Relaxed structures: Fm-3m TiN(100) on P63/mmc Be(10-11)

3 cells of TiN(100) on 3 of Be(10-11), with [001] along [2-1-1-3]; the film is strained by +4.3% and −1.3% in the plane and −0.4% along its normal. The learned potential PET-MAD placed the film on the substrate, for up to three pairs of terminations. DFT then relaxed up to 6 Å on each side of the interface, with the rest of the substrate held and the rest of the film rigid, and the same atoms of each slab alone.

The interface (36 Be, 18 N and 18 Ti atoms), relaxed in r2SCAN+rVV10:
72
Lattice="1.1307 4.0756 0 -6.7842 0 0 0 0 34.56" pbc="T T F"
Be -4.526 3.939 6.523
Be -2.265 3.939 6.523
Be -0.003 3.939 6.523
Be -5.659 2.094 6.754
Be -3.398 2.094 6.754
Be -1.136 2.094 6.754
Be -4.526 0.81 8.168
Be -2.264 0.81 8.168
Be -0.003 0.81 8.168
Be -4.525 3.002 8.514
Be -2.264 3.002 8.514
Be -0.002 3.002 8.514
Be -5.656 1.723 9.905
Be -3.395 1.723 9.905
Be -1.133 1.723 9.905
Be -5.655 3.923 10.209
Be -3.393 3.923 10.209
Be -1.132 3.923 10.209
Be 0.029 2.65 11.618
Be -4.514 2.656 11.641
Be -2.289 2.662 11.628
Be -3.401 0.79 11.933
Be -1.117 0.777 11.927
Be -5.639 0.788 11.957
Be -1.12 3.562 13.237
Be -5.736 3.564 13.387
Be -3.318 3.601 13.413
Be -2.197 1.69 13.645
Be 0.012 1.657 13.706
Be -4.528 1.763 13.73
Be -5.648 0.234 14.995
Be -3.388 0.577 15.016
Be -1.027 2.793 15.094
Be -1.229 0.627 15.801
Be -5.633 2.325 15.787
Be -3.119 2.878 15.819
N -1.386 0.59 17.529
N -5.577 1.96 17.507
Ti -0.908 2.649 17.535
Ti -3.516 1.186 17.624
N -2.946 3.212 17.553
Ti -4.922 3.956 17.594
Ti -1.391 0.565 19.639
N -3.493 1.225 19.643
Ti -5.596 1.938 19.633
N -0.854 2.605 19.636
N -4.987 3.962 19.643
Ti -2.921 3.248 19.653
Ti -3.483 1.232 21.723
Ti -0.854 2.599 21.734
Ti -4.994 3.958 21.721
N -1.411 0.558 21.759
N -5.568 1.92 21.759
N -2.922 3.275 21.765
N -3.487 1.238 23.837
N -0.849 2.597 23.837
N -4.995 3.955 23.837
Ti -1.417 0.56 23.863
Ti -5.563 1.918 23.863
Ti -2.924 3.277 23.863
Ti -3.488 1.236 25.935
Ti -0.85 2.595 25.935
Ti -4.996 3.953 25.935
N -1.415 0.557 25.955
N -5.561 1.916 25.955
N -2.922 3.275 25.955
Ti -1.413 0.557 27.921
Ti -5.56 1.915 27.921
Ti -2.921 3.274 27.921
N -3.486 1.238 28.087
N -0.848 2.596 28.087
N -4.993 3.955 28.087

The slab of P63/mmc Be(10-11) alone (36 Be atoms), relaxed in r2SCAN+rVV10:
36
Lattice="1.1307 4.0756 0 -6.7842 0 0 0 0 22.4" pbc="T T F"
Be -4.526 3.939 6.814
Be -2.265 3.939 6.814
Be -0.003 3.939 6.814
Be -5.659 2.094 7.045
Be -3.398 2.094 7.045
Be -1.136 2.094 7.045
Be -4.526 0.81 8.46
Be -2.264 0.81 8.46
Be -0.003 0.81 8.46
Be -4.525 3.002 8.805
Be -2.264 3.002 8.805
Be -0.002 3.002 8.805
Be -5.656 1.723 10.196
Be -3.395 1.723 10.196
Be -1.133 1.723 10.196
Be -5.655 3.923 10.5
Be -3.393 3.923 10.5
Be -1.132 3.923 10.5
Be -4.521 2.665 11.924
Be -2.26 2.665 11.924
Be 0.001 2.665 11.924
Be -5.652 0.785 12.233
Be -3.391 0.785 12.233
Be -1.13 0.785 12.233
Be -5.653 3.59 13.645
Be -3.392 3.59 13.645
Be -1.13 3.59 13.645
Be -4.523 1.709 13.991
Be -2.262 1.709 13.991
Be 0 1.709 13.991
Be -5.653 0.433 15.428
Be -3.392 0.433 15.428
Be -1.131 0.433 15.428
Be -5.654 2.674 15.648
Be -3.393 2.674 15.648
Be -1.131 2.674 15.648

The strained slab of Fm-3m TiN(100) alone (18 N and 18 Ti atoms), relaxed in r2SCAN+rVV10:
36
Lattice="1.1307 4.0756 0 -6.7842 0 0 0 0 24" pbc="T T F"
N -1.412 0.558 6.709
N -5.557 1.917 6.709
N -2.919 3.275 6.709
Ti -3.484 1.238 6.868
Ti -0.846 2.596 6.868
Ti -4.992 3.955 6.868
N -3.484 1.238 8.835
N -0.846 2.596 8.835
N -4.992 3.955 8.835
Ti -1.412 0.559 8.873
Ti -5.557 1.917 8.873
Ti -2.919 3.276 8.874
Ti -3.484 1.238 10.926
Ti -0.846 2.596 10.926
Ti -4.992 3.955 10.926
N -1.411 0.559 10.974
N -5.557 1.917 10.974
N -2.919 3.276 10.974
N -3.483 1.238 13.039
N -0.844 2.596 13.039
N -4.99 3.955 13.039
Ti -1.412 0.559 13.065
Ti -5.558 1.918 13.065
Ti -2.92 3.276 13.065
Ti -3.484 1.236 15.137
Ti -0.846 2.594 15.137
Ti -4.991 3.953 15.137
N -1.41 0.557 15.157
N -5.556 1.916 15.157
N -2.918 3.274 15.157
Ti -1.409 0.556 17.123
Ti -5.555 1.915 17.123
Ti -2.917 3.273 17.123
N -3.481 1.237 17.29
N -0.843 2.596 17.29
N -4.989 3.954 17.29
